Relaxed point defects in InAl4As5 (P21)

Each is one defect in a periodic cell, named by the atoms that it adds and removes. Nearby atoms may have rearranged, and its site needn't be the most stable one. Unless it was free, the lattice is the bulk crystal's, which may come from another functional.

One interstitial As atom (Al24As31In6, charge -2, atomic moments summing to 0.5 μB), loosely relaxed in r2SCAN:
61
Lattice="7.0316 -6.6819 -0.0008 -3.5173 0 10.1548 -7.0316 -13.3639 0.0008" pbc="T T T"
As -2.421 -14.267 0.118
As 4.649 -7.606 0.079
As -2.441 -7.508 0.171
Al -2.501 -9.956 0.3
In 0.903 -16.574 1.702
As -1.435 -17.65 1.98
As -5.867 -14.077 2.03
As 1.104 -13.983 1.978
In 1.138 -10.077 2.024
As 1.142 -7.414 2.003
Al 5.839 -6.735 2.04
As -1.249 -4.243 1.999
In 1.222 -3.342 1.975
Al -1.264 -13.356 2.077
Al -1.224 -6.709 2.121
As -1.357 -10.906 2.22
As -4.85 -10.77 3.738
Al 2.383 -6.679 4.006
Al -2.263 -3.384 4.044
Al -2.3 -16.715 4.069
As -2.363 -14.26 4.058
Al -4.647 -13.217 4.073
As 2.518 -10.955 4.119
As -2.369 -7.633 4.117
As 4.679 -7.582 4.05
Al -4.678 -6.763 4.079
As 2.435 -4.22 4.153
Al -2.359 -10.154 4.325
As -1.063 -17.588 6.012
As -5.911 -14.25 5.96
Al -8.186 -13.381 6.035
Al -1.223 -13.227 6.024
As -3.531 -11.577 5.961
As -5.958 -7.657 5.963
As 1.196 -7.544 5.952
As -1.097 -4.252 6.045
As -0.681 -10.789 6.113
Al -5.68 -10.165 6.106
Al 1.525 -9.985 6.122
Al -1.144 -6.753 6.056
Al 1.188 -3.342 6.076
Al -2.393 -10.16 7.883
Al -2.238 -16.675 7.978
As -4.609 -17.374 8.104
As -2.226 -14.212 8.092
In -4.721 -13.235 8.139
As -2.222 -7.654 8.062
In -4.701 -6.763 8.087
In 2.387 -6.65 8.111
Al -2.224 -3.378 8.065
As -2.185 -0.906 8.09
As -4.522 -4.102 8.187
As -4.83 -10.599 8.499
As -8.209 -10.921 9.958
As -1.16 -10.864 9.958
As -1.084 -4.3 9.987
Al -5.889 -16.715 10.109
Al -1.19 -13.304 10.123
Al 1.158 -10.069 10.115
Al -1.175 -6.77 10.1
Al -8.213 -13.38 10.154

One interstitial Al atom (Al25As30In6, charge +3), loosely relaxed in r2SCAN:
61
Lattice="7.0316 -6.6819 -0.0008 -3.5173 0 10.1548 -7.0316 -13.3639 0.0008" pbc="T T T"
Al -2.394 -16.7 0.022
As 4.657 -7.567 0.116
As -2.353 -7.541 0.089
As -2.409 -14.194 0.15
As -1.342 -17.572 2.049
In 1.058 -16.614 2.012
As -5.826 -14.019 1.987
As 1.247 -14.031 1.979
Al -3.619 -12.134 1.959
As -1.359 -10.933 2.014
In 1.325 -9.974 2.017
As 1.15 -7.366 1.989
As -1.301 -4.2 2.032
In 1.186 -3.367 2.026
Al -1.077 -13.422 2.091
Al -1.195 -6.661 2.061
Al 5.826 -6.662 2.057
As 4.681 -7.547 4.036
Al 2.371 -6.684 4.022
Al -2.371 -16.716 4.101
As -2.351 -14.214 4.063
As -4.576 -10.936 4.094
Al -2.283 -9.975 4.134
As -2.344 -7.531 4.056
Al -4.635 -6.678 4.052
Al -2.324 -3.341 4.082
Al -4.708 -13.47 4.168
As 2.415 -10.909 4.188
As 2.394 -4.219 4.192
As -5.901 -7.585 5.928
As 1.128 -7.557 5.931
As -5.958 -14.276 6.047
Al -8.23 -13.368 6.009
Al -1.144 -6.685 6.034
As -1.143 -17.579 6.067
Al -1.139 -13.359 6.053
As -1.106 -10.893 6.063
Al -5.894 -10.021 6.105
Al 1.188 -10.005 6.105
As -1.148 -4.216 6.054
Al 1.148 -3.378 6.118
Al -2.345 -16.702 8.021
Al -2.261 -9.99 8.039
Al -2.318 -3.384 8.046
As -2.29 -0.915 7.994
As -2.19 -14.262 8.089
In -4.645 -13.331 8.128
As -4.611 -10.714 8.068
As -2.171 -7.547 8.078
In -4.643 -6.679 8.081
In 2.282 -6.664 8.103
As -4.665 -4.052 8.122
As -4.67 -17.384 8.166
Al -8.268 -13.46 9.966
As -1.113 -10.91 9.991
As -1.133 -4.216 10.014
Al -1.103 -13.356 10.081
As -8.11 -10.929 10.055
Al -5.813 -9.963 10.059
Al 1.18 -10.022 10.143
Al -1.139 -6.683 10.125

One interstitial Al atom (Al25As30In6, charge +1), loosely relaxed in r2SCAN:
61
Lattice="7.0316 -6.6819 -0.0008 -3.5173 0 10.1548 -7.0316 -13.3639 0.0008" pbc="T T T"
Al -2.368 -16.696 0.003
Al 4.684 -10.007 0.002
As -2.378 -14.231 0.111
As 4.622 -7.553 0.116
As -2.38 -7.539 0.114
In 1.069 -16.629 2.038
As -5.909 -14.06 2.011
As 1.187 -14.021 2.006
Al -3.591 -12.053 2.025
In 1.274 -9.931 2.032
As 1.153 -7.307 2.008
As -1.329 -4.21 2.047
In 1.149 -3.356 2.037
As -1.356 -17.576 2.054
Al -1.161 -13.376 2.087
As -1.245 -10.86 2.051
Al -1.213 -6.666 2.081
Al 5.793 -6.676 2.074
Al 2.357 -6.648 4.048
Al -2.356 -16.688 4.113
As -2.359 -14.209 4.099
Al -4.719 -13.423 4.104
Al -2.323 -9.99 4.138
As -2.368 -7.53 4.077
As 4.654 -7.531 4.076
Al -4.66 -6.658 4.051
Al -2.337 -3.328 4.104
As -4.651 -10.895 4.207
As 2.415 -10.886 4.196
As 2.396 -4.189 4.204
As 1.107 -7.545 5.95
As -5.956 -14.25 6.015
Al -8.224 -13.349 6.047
As -5.911 -7.52 5.965
As -1.151 -17.55 6.091
Al -1.157 -13.339 6.067
As -1.129 -10.867 6.086
Al -5.9 -9.962 6.149
Al 1.175 -9.998 6.11
Al -1.17 -6.677 6.054
As -1.145 -4.206 6.067
Al 1.15 -3.346 6.131
Al -2.34 -16.67 8.048
As -2.2 -14.226 8.105
In -4.671 -13.338 8.116
As -4.636 -10.704 8.119
Al -2.286 -9.987 8.076
As -2.205 -7.533 8.102
In 2.307 -6.672 8.115
In -4.671 -6.643 8.116
As -4.659 -4.015 8.138
Al -2.309 -3.342 8.052
As -2.256 -0.882 8.052
As -4.673 -17.403 8.151
As -8.157 -10.908 10.027
As -1.107 -10.89 10.017
As -1.133 -4.189 10.02
Al -8.233 -13.434 10.074
Al -1.138 -13.34 10.128
Al -5.836 -9.979 10.125
Al -1.158 -6.644 10.133

One interstitial Al atom (Al25As30In6, charge +2, atomic moments summing to 0.5 μB), loosely relaxed in r2SCAN:
61
Lattice="7.0316 -6.6819 -0.0008 -3.5173 0 10.1548 -7.0316 -13.3639 0.0008" pbc="T T T"
Al -2.384 -16.69 0.02
Al 4.682 -10.004 0.005
As -2.395 -14.207 0.134
As 4.629 -7.551 0.123
As -2.374 -7.53 0.11
In 1.049 -16.608 2.037
As -5.881 -14.033 2.01
As 1.208 -14.014 2.003
Al -3.606 -12.035 2.007
As -1.295 -10.881 2.042
In 1.293 -9.943 2.035
As 1.142 -7.328 2.009
As -1.322 -4.196 2.048
In 1.159 -3.351 2.04
As -1.358 -17.57 2.062
Al -1.13 -13.395 2.096
Al -1.212 -6.654 2.081
Al 5.8 -6.667 2.075
Al 2.356 -6.657 4.045
Al -2.371 -16.692 4.117
As -2.365 -14.201 4.091
Al -4.725 -13.443 4.138
Al -2.305 -9.97 4.148
As -2.362 -7.519 4.077
As 4.658 -7.531 4.069
Al -4.654 -6.658 4.061
Al -2.337 -3.325 4.101
As -4.618 -10.906 4.161
As 2.408 -10.888 4.202
As 2.388 -4.195 4.205
As -5.963 -14.255 6.038
Al -8.233 -13.352 6.04
As -5.911 -7.543 5.957
As 1.11 -7.542 5.951
As -1.15 -17.557 6.087
Al -1.155 -13.343 6.069
As -1.124 -10.873 6.086
Al -5.901 -9.981 6.136
Al 1.175 -9.992 6.118
Al -1.164 -6.67 6.056
As -1.152 -4.201 6.069
Al 1.145 -3.354 6.134
Al -2.345 -16.679 8.044
As -2.277 -0.89 8.038
As -2.2 -14.237 8.107
In -4.665 -13.333 8.129
As -4.629 -10.705 8.101
Al -2.28 -9.979 8.068
As -2.197 -7.531 8.099
In 2.29 -6.663 8.119
In -4.664 -6.649 8.108
As -4.669 -4.022 8.141
Al -2.319 -3.354 8.059
As -4.673 -17.389 8.168
Al -8.253 -13.449 10.038
As -1.118 -10.89 10.014
As -1.137 -4.194 10.027
Al -1.128 -13.338 10.115
As -8.135 -10.911 10.055
Al -5.825 -9.958 10.099
Al -1.159 -6.654 10.138

One interstitial In atom (Al24As30In7, charge +3), relaxed in r2SCAN:
61
Lattice="7.0316 -6.6819 -0.0008 -3.5173 0 10.1548 -7.0316 -13.3639 0.0008" pbc="T T T"
Al -2.346 -16.694 0.005
Al 2.552 -13.425 0.003
In -0.007 -12.191 0.023
Al -2.417 -9.972 0.011
Al 4.782 -9.953 0.031
As -2.379 -14.2 0.13
As -2.246 -7.554 0.115
As 4.642 -7.525 0.111
As -5.886 -14.032 1.978
As 1.141 -14.04 2.011
In -5.902 -10.041 2.015
As 1.166 -7.292 2.002
In 1.174 -3.306 2.028
As -1.334 -17.558 2.052
As -1.3 -10.889 2.059
Al 5.819 -6.658 2.078
Al -1.18 -6.633 2.114
As -1.31 -4.189 2.067
In 1.233 -9.875 2.156
Al -1.307 -13.435 2.25
Al -4.708 -13.335 3.993
Al 2.367 -6.655 4.044
Al -2.374 -16.731 4.108
As -2.374 -7.521 4.071
As 4.654 -7.523 4.06
Al -4.676 -6.643 4.065
Al -2.33 -3.306 4.11
As -2.438 -14.255 4.204
As -4.632 -10.882 4.171
As 2.427 -10.885 4.229
Al -2.379 -9.965 4.175
As 2.383 -4.207 4.177
As -6.029 -14.284 5.826
As -5.916 -7.557 5.976
As 1.125 -7.526 5.955
Al -1.149 -6.656 6.046
As -1.161 -17.552 6.083
Al -8.281 -13.341 6.054
Al -1.151 -13.328 6.089
As -1.109 -10.865 6.055
Al -5.918 -10.011 6.051
Al 1.184 -9.964 6.124
As -1.164 -4.192 6.075
Al 1.141 -3.382 6.101
In -4.799 -13.485 7.899
Al -2.246 -9.938 8.019
As -4.669 -17.36 8.134
Al -2.327 -16.693 8.075
As -2.204 -14.202 8.141
As -4.635 -10.693 8.134
As -2.173 -7.508 8.096
In -4.632 -6.628 8.074
In 2.347 -6.643 8.108
As -4.662 -4.008 8.144
Al -2.297 -3.312 8.073
As -2.214 -0.855 8.105
As -8.171 -10.872 10.021
As -1.12 -4.173 10.03
Al -8.206 -13.328 10.124
As -1.122 -10.888 10.052
Al -1.137 -6.625 10.132

One interstitial In atom (Al24As30In7, charge +1), relaxed in r2SCAN:
61
Lattice="7.0316 -6.6819 -0.0008 -3.5173 0 10.1548 -7.0316 -13.3639 0.0008" pbc="T T T"
Al -2.359 -16.72 0.011
Al 2.481 -13.408 0.02
In -0.023 -12.179 0
Al -2.385 -10.029 0.015
Al 4.78 -9.956 0.027
As -2.4 -14.254 0.113
As -2.305 -7.588 0.125
As 4.661 -7.517 0.11
As -5.888 -14.048 1.97
In -5.849 -10.036 2.037
As 1.15 -7.353 2.005
In 1.184 -3.324 2.037
As -1.301 -17.56 2.055
As 1.184 -14.087 2.071
As -1.357 -10.879 2.149
In 1.199 -9.962 2.122
Al -1.194 -6.666 2.102
Al 5.824 -6.654 2.077
As -1.288 -4.21 2.063
Al -1.256 -13.427 2.197
Al -4.7 -13.354 3.992
As 4.64 -7.553 4.045
Al 2.347 -6.695 4.035
Al -2.364 -16.735 4.102
As -2.362 -7.514 4.1
Al -4.661 -6.667 4.085
Al -2.332 -3.341 4.102
As -2.424 -14.26 4.157
As -4.645 -10.902 4.209
As 2.42 -10.897 4.233
Al -2.388 -9.97 4.191
As 2.401 -4.247 4.171
As -6.03 -14.32 5.789
Al -8.268 -13.377 6.027
As -5.931 -7.555 5.978
As 1.122 -7.554 5.968
As -1.176 -17.593 6.064
Al -1.173 -13.352 6.078
As -1.121 -10.882 6.085
Al -5.94 -9.996 6.054
Al 1.179 -10.002 6.141
Al -1.154 -6.678 6.069
As -1.147 -4.214 6.075
Al 1.157 -3.396 6.085
In -4.813 -13.503 7.889
As -4.661 -17.373 8.132
Al -2.304 -16.711 8.061
As -2.203 -14.245 8.113
As -4.694 -10.728 8.061
Al -2.269 -10.001 8.066
As -2.195 -7.549 8.108
In -4.661 -6.661 8.108
In 2.36 -6.648 8.105
Al -2.281 -3.341 8.073
As -2.208 -0.88 8.085
As -4.632 -4.029 8.151
As -8.166 -10.905 10.021
As -1.12 -4.223 10.034
Al -8.196 -13.361 10.113
As -1.02 -10.862 10.062
Al -1.148 -6.677 10.142

One interstitial In atom (Al24As30In7, charge +2, atomic moments summing to 0.6 μB), relaxed in r2SCAN:
61
Lattice="7.0316 -6.6819 -0.0008 -3.5173 0 10.1548 -7.0316 -13.3639 0.0008" pbc="T T T"
Al -2.353 -16.72 0.009
Al 2.521 -13.43 0.014
In -0.018 -12.201 0.002
Al -2.4 -10.008 0.014
Al 4.772 -9.97 0.031
As -2.39 -14.239 0.12
As -2.271 -7.58 0.12
As 4.65 -7.534 0.111
As -5.888 -14.051 1.972
As 1.162 -14.074 2.044
In -5.876 -10.048 2.027
As 1.157 -7.335 2.004
In 1.178 -3.325 2.033
As -1.317 -17.57 2.055
As -1.326 -10.898 2.101
In 1.215 -9.931 2.139
Al -1.186 -6.659 2.11
Al 5.821 -6.668 2.076
As -1.299 -4.209 2.066
Al -1.282 -13.446 2.227
Al -4.705 -13.354 3.989
Al 2.356 -6.686 4.038
Al -2.369 -16.745 4.107
As -2.368 -7.529 4.085
As 4.646 -7.549 4.052
Al -4.668 -6.667 4.078
Al -2.33 -3.334 4.108
As -2.433 -14.27 4.183
As -4.636 -10.901 4.19
As 2.424 -10.902 4.232
Al -2.379 -9.981 4.178
As 2.392 -4.239 4.173
As -6.034 -14.316 5.799
Al -8.276 -13.37 6.04
As -5.923 -7.57 5.98
As 1.124 -7.55 5.961
As -1.167 -17.583 6.075
Al -1.161 -13.35 6.085
As -1.115 -10.884 6.071
Al -5.926 -10.016 6.054
Al 1.182 -9.994 6.135
Al -1.152 -6.679 6.056
As -1.157 -4.214 6.077
Al 1.148 -3.402 6.091
In -4.814 -13.514 7.885
Al -2.256 -9.977 8.044
As -4.665 -17.378 8.133
Al -2.316 -16.711 8.069
As -2.206 -14.231 8.128
As -4.661 -10.723 8.101
As -2.184 -7.537 8.103
In -4.645 -6.651 8.091
In 2.351 -6.658 8.108
Al -2.289 -3.336 8.075
As -2.211 -0.877 8.096
As -4.647 -4.027 8.15
As -8.168 -10.897 10.022
As -1.121 -4.208 10.033
Al -8.201 -13.352 10.118
As -1.072 -10.887 10.059
Al -1.143 -6.661 10.139

In in place of one As atom (Al24As29In7, charge -2), loosely relaxed in r2SCAN:
60
Lattice="7.0316 -6.6819 -0.0008 -3.5173 0 10.1548 -7.0316 -13.3639 0.0008" pbc="T T T"
Al -2.352 -16.708 0.015
Al 4.717 -10.042 0.02
As -2.388 -14.286 0.119
Al -2.397 -10.015 0.106
As 4.649 -7.573 0.116
As -2.427 -7.534 0.175
As -5.887 -14.047 2.005
As 1.117 -14.048 1.991
In -5.901 -10.02 2.001
In 1.118 -10.036 1.989
As 1.133 -7.385 1.995
In 1.195 -3.31 2.038
As -1.35 -17.59 2.06
Al -1.253 -13.363 2.083
As -1.358 -10.898 2.15
Al -1.223 -6.664 2.096
Al 5.818 -6.68 2.078
As -1.258 -4.204 2.055
Al -4.691 -6.653 4.012
Al 2.344 -6.711 4.027
Al -2.404 -16.716 4.094
As -2.4 -14.229 4.094
Al -4.705 -13.348 4.054
As -4.67 -10.885 4.143
As 2.434 -10.878 4.135
As 4.658 -7.554 4.072
As -2.38 -7.539 4.099
Al -2.32 -3.338 4.077
Al -2.371 -10.034 4.185
As 2.373 -4.254 4.178
As -5.943 -7.516 5.903
As -1.195 -17.591 6.009
As -5.922 -14.292 5.953
Al -8.181 -13.382 6.041
As 1.123 -7.578 5.964
Al -1.182 -13.344 6.069
As -1.075 -10.869 6.092
Al 1.215 -10.05 6.089
Al -5.926 -9.997 6.072
Al -1.162 -6.673 6.064
As -1.144 -4.204 6.063
Al 1.157 -3.352 6.099
As -4.647 -17.397 8.134
Al -2.255 -16.732 8.052
As -2.178 -14.296 8.094
In -4.657 -13.276 8.108
Al -2.212 -9.993 8.087
As -2.16 -7.514 8.111
In -4.699 -6.776 8.119
In 2.361 -6.666 8.114
As -4.643 -4.08 8.139
Al -2.303 -3.358 8.073
As -2.197 -0.889 8.097
In -4.647 -10.591 8.165
As -8.194 -10.925 10.045
As -1.112 -4.214 10.034
Al -8.164 -13.376 10.143
Al -1.176 -13.348 10.124
As -1.058 -10.896 10.054
Al -1.147 -6.663 10.145

In in place of one As atom (Al24As29In7, charge -1, atomic moments summing to 0.5 μB), loosely relaxed in r2SCAN:
60
Lattice="7.0316 -6.6819 -0.0008 -3.5173 0 10.1548 -7.0316 -13.3639 0.0008" pbc="T T T"
Al -2.352 -16.713 0.014
Al 4.727 -10.032 0.027
As -2.376 -14.285 0.107
Al -2.464 -9.938 0.104
As 4.654 -7.568 0.117
As -2.409 -7.503 0.155
As 1.128 -14.05 1.996
As -5.877 -14.039 2.003
In 1.145 -10.023 2.009
As 1.142 -7.383 1.995
In 1.186 -3.305 2.039
As -1.334 -17.588 2.061
Al -1.242 -13.368 2.067
As -1.342 -10.896 2.078
In -5.89 -10.02 2.055
Al -1.203 -6.66 2.101
Al 5.824 -6.681 2.076
As -1.263 -4.205 2.06
Al -4.681 -6.663 4.015
Al 2.351 -6.71 4.026
Al -2.41 -16.709 4.081
As -2.389 -14.223 4.083
Al -4.7 -13.358 4.057
Al -2.364 -10.026 4.148
As 4.66 -7.559 4.065
As -2.373 -7.541 4.09
Al -2.328 -3.342 4.08
As -4.665 -10.891 4.229
As 2.424 -10.891 4.153
As 2.372 -4.255 4.168
As -5.932 -14.311 5.935
As -5.941 -7.508 5.922
As -1.245 -17.609 6.02
Al -8.19 -13.402 6.039
As 1.127 -7.577 5.96
Al -1.186 -13.342 6.067
As -1.097 -10.867 6.082
Al -6.041 -9.964 6.084
Al 1.204 -10.043 6.097
Al -1.153 -6.675 6.056
As -1.149 -4.209 6.061
Al 1.155 -3.371 6.092
As -4.664 -17.408 8.136
Al -2.293 -16.735 8.066
As -2.174 -14.303 8.091
In -4.663 -13.352 8.073
In -4.618 -10.653 8.126
Al -2.171 -9.969 8.127
As -2.15 -7.504 8.111
In -4.671 -6.733 8.11
In 2.361 -6.676 8.114
As -4.643 -4.061 8.142
Al -2.295 -3.358 8.073
As -2.195 -0.891 8.098
As -1.115 -4.21 10.042
Al -8.154 -13.388 10.138
Al -1.18 -13.353 10.118
As -8.197 -10.929 10.054
As -1.043 -10.902 10.073
Al -1.138 -6.656 10.15

As in place of one Al atom (Al47As61In12, charge +2), relaxed in r2SCAN:
120
Lattice="0 13.3639 0 10.5459 0 10.1533 10.5489 0 -10.1556" pbc="T T T"
Al 9.293 0.038 -8.111
As 9.21 2.481 -8.118
In 11.673 3.356 -8.052
As 11.7 5.988 -8.142
Al 9.328 6.678 -8.072
As 9.221 9.146 -8.11
In 11.712 9.95 -8.122
As 11.706 12.645 -8.134
Al 12.959 0.036 -6.084
Al 8.19 3.351 -6.052
As 8.181 5.824 -6.073
Al 12.907 6.676 -6.102
Al 8.2 10.022 -6.057
As 8.209 12.504 -6.092
As 12.96 2.478 -5.953
As 12.949 9.143 -5.961
As 4.641 5.821 -4.19
As 11.667 5.81 -4.182
As 4.651 12.47 -4.215
As 11.663 12.483 -4.22
Al 9.382 0.011 -4.107
Al 16.42 0.008 -4.081
As 9.401 2.483 -4.092
As 16.428 2.482 -4.084
Al 4.688 3.368 -4.063
Al 9.38 6.682 -4.101
Al 16.413 6.684 -4.091
As 9.395 9.16 -4.088
As 16.432 9.161 -4.083
Al 4.682 10.006 -4.052
Al 11.707 3.354 -4.027
Al 11.704 10.021 -4.039
In 5.894 0.052 -2.117
Al 8.267 3.358 -2.09
Al 15.271 3.353 -2.086
As 8.35 5.816 -2.051
As 15.377 5.811 -2.052
Al 8.253 10.021 -2.085
Al 15.272 10.027 -2.089
As 8.351 12.487 -2.052
As 15.372 12.489 -2.054
In 12.893 0.014 -2.041
As 5.897 2.672 -2.037
As 12.914 2.65 -2.014
In 5.872 6.69 -2.036
In 12.899 6.696 -2.029
As 5.886 9.34 -2.017
As 12.914 9.335 -2.017
As 2.382 2.499 -0.11
As 9.426 2.465 -0.131
As 16.447 2.467 -0.129
As 2.387 9.118 -0.124
As 9.427 9.141 -0.132
As 16.446 9.145 -0.131
As 2.37 0.02 -0.009
Al 9.394 0.014 -0.015
Al 16.398 0.014 -0.016
Al 4.743 3.328 0.009
Al 11.707 3.35 0.007
Al 18.713 3.371 0.001
Al 2.362 6.649 -0.01
Al 9.396 6.685 -0.013
Al 16.413 6.689 -0.015
Al 4.661 9.97 0.002
Al 11.705 10.028 0.007
Al 18.726 10.011 -0.001
As 4.64 5.782 0.119
As 11.676 5.806 0.123
As 18.7 5.818 0.119
As 4.665 12.493 0.093
As 11.67 12.485 0.122
As 18.683 12.472 0.116
As 12.748 2.464 2.042
In 8.222 3.368 2.023
In 15.221 3.364 2.023
As 8.179 6.002 2.009
As 15.21 5.998 2.009
As 12.747 9.148 2.044
As 5.721 9.151 2.042
In 8.208 10.024 2.02
In 15.223 10.033 2.024
As 8.16 12.667 1.991
As 15.203 12.672 2.005
Al 5.819 0.042 2.128
Al 12.844 0.006 2.087
As 5.732 2.482 2.064
Al 5.818 6.679 2.081
Al 12.85 6.686 2.081
Al 9.372 0.009 4.032
Al 16.428 0.009 4.009
Al 9.384 6.683 4.04
Al 16.417 6.689 4.03
Al 11.71 3.349 4.073
Al 4.694 3.364 4.105
As 4.672 5.832 4.084
As 11.696 5.824 4.083
Al 4.69 10.007 4.096
Al 11.711 10.016 4.087
As 4.685 12.489 4.094
As 11.687 12.498 4.106
As 9.428 2.464 4.178
As 16.456 2.466 4.173
As 9.427 9.144 4.177
As 16.461 9.148 4.173
Al 12.944 0.035 6.025
As 12.926 2.49 6.048
As 8.151 5.812 5.966
As 8.161 12.481 5.966
Al 8.182 3.355 6.087
Al 12.895 6.671 6.057
As 12.91 9.161 6.069
Al 8.193 10.016 6.1
Al 11.724 3.322 8.008
In 9.308 0.051 8.136
As 9.374 2.669 8.132
As 11.865 5.781 8.113
In 9.38 6.684 8.119
As 9.398 9.334 8.134
Al 11.761 9.97 8.08
As 11.84 12.498 8.107

As in place of one In atom (Al48As61In11, charge +2), relaxed in r2SCAN:
120
Lattice="0 13.3639 0 10.5459 0 10.1533 10.5489 0 -10.1556" pbc="T T T"
In 11.704 3.37 -8.154
Al 9.317 0.011 -8.085
As 9.231 2.469 -8.115
As 11.694 6.006 -8.145
Al 9.33 6.688 -8.077
As 9.223 9.15 -8.12
In 11.703 10.024 -8.144
As 11.683 12.668 -8.105
Al 12.953 0.039 -6.124
Al 8.191 3.354 -6.08
As 8.186 5.828 -6.073
Al 12.898 6.677 -6.113
Al 8.207 10.02 -6.07
As 8.232 12.502 -6.052
As 12.954 2.48 -6.002
As 12.933 9.155 -5.979
Al 16.381 0.036 -4.152
As 4.636 5.809 -4.192
As 11.675 5.766 -4.179
As 4.632 12.485 -4.191
As 9.372 2.494 -4.087
As 16.44 2.492 -4.116
Al 11.682 3.299 -4.099
Al 9.387 6.673 -4.098
Al 16.405 6.671 -4.097
As 9.407 9.167 -4.091
As 16.421 9.165 -4.086
As 11.732 12.529 -4.081
Al 9.358 0.038 -4.05
Al 4.672 3.351 -4.047
Al 4.675 10.024 -4.046
Al 11.723 9.987 -4.029
Al 15.329 3.298 -2.094
Al 8.226 3.375 -2.089
As 8.34 5.828 -2.053
As 15.361 5.765 -2.054
Al 8.24 10.01 -2.09
Al 15.248 9.99 -2.094
As 8.326 12.476 -2.051
As 15.26 12.531 -2.051
In 5.84 0.024 -2.038
As 12.906 0.018 -2.038
As 12.914 2.534 -2.021
As 5.878 2.66 -2.02
In 5.853 6.697 -2.037
In 12.897 6.655 -2.038
As 5.881 9.335 -2.019
As 12.913 9.3 -2.02
Al 9.37 0.044 -0.061
As 2.389 2.458 -0.13
As 9.393 2.481 -0.129
As 16.46 2.479 -0.106
As 2.39 9.145 -0.135
As 9.428 9.152 -0.127
As 16.444 9.152 -0.139
Al 2.354 0.004 0.004
Al 16.395 0.045 0.036
Al 11.673 3.3 0.05
Al 4.667 3.354 0.002
Al 18.75 3.36 0.001
Al 2.361 6.688 -0.015
Al 9.4 6.681 -0.02
Al 16.416 6.679 -0.024
Al 4.669 10.028 0.001
Al 11.715 9.994 -0.02
Al 18.732 10.024 -0.007
As 11.741 12.53 0.013
As 4.642 5.808 0.121
As 11.682 5.763 0.106
As 18.7 5.814 0.115
As 4.638 12.485 0.119
As 18.667 12.486 0.094
Al 5.847 0.011 2.045
As 5.719 2.469 2.035
In 8.186 3.374 2.045
In 15.236 3.39 2.044
As 8.185 6.007 2.003
As 15.213 6.02 2.01
As 5.717 9.15 2.036
As 12.739 9.158 2.035
In 8.196 10.024 2.034
In 15.231 10.011 2.034
As 8.225 12.668 1.986
As 15.234 12.656 2.042
Al 12.906 0.043 2.086
As 12.763 2.481 2.064
Al 5.821 6.69 2.07
Al 12.844 6.679 2.073
Al 9.364 0.009 4.046
Al 9.38 6.686 4.04
Al 16.42 6.691 4.047
As 4.684 12.489 4.047
As 11.682 12.501 4.035
Al 16.445 0.01 4.072
Al 4.689 3.365 4.072
Al 11.709 3.352 4.11
As 4.667 5.836 4.074
As 11.694 5.828 4.076
Al 4.682 10.006 4.083
Al 11.707 10.019 4.093
As 9.427 2.465 4.179
As 16.458 2.47 4.182
As 9.422 9.147 4.185
As 16.466 9.151 4.186
Al 12.89 0.001 6.037
As 8.146 5.814 5.968
As 8.11 12.486 5.991
As 12.911 2.476 6.066
Al 8.21 3.357 6.106
Al 12.895 6.682 6.053
As 12.91 9.161 6.062
Al 8.19 10.02 6.114
In 9.387 0.025 8.118
As 9.401 2.658 8.135
Al 11.764 3.35 8.065
As 11.863 5.811 8.101
In 9.387 6.694 8.118
As 9.398 9.333 8.135
Al 11.758 10.03 8.061
As 11.863 12.493 8.101
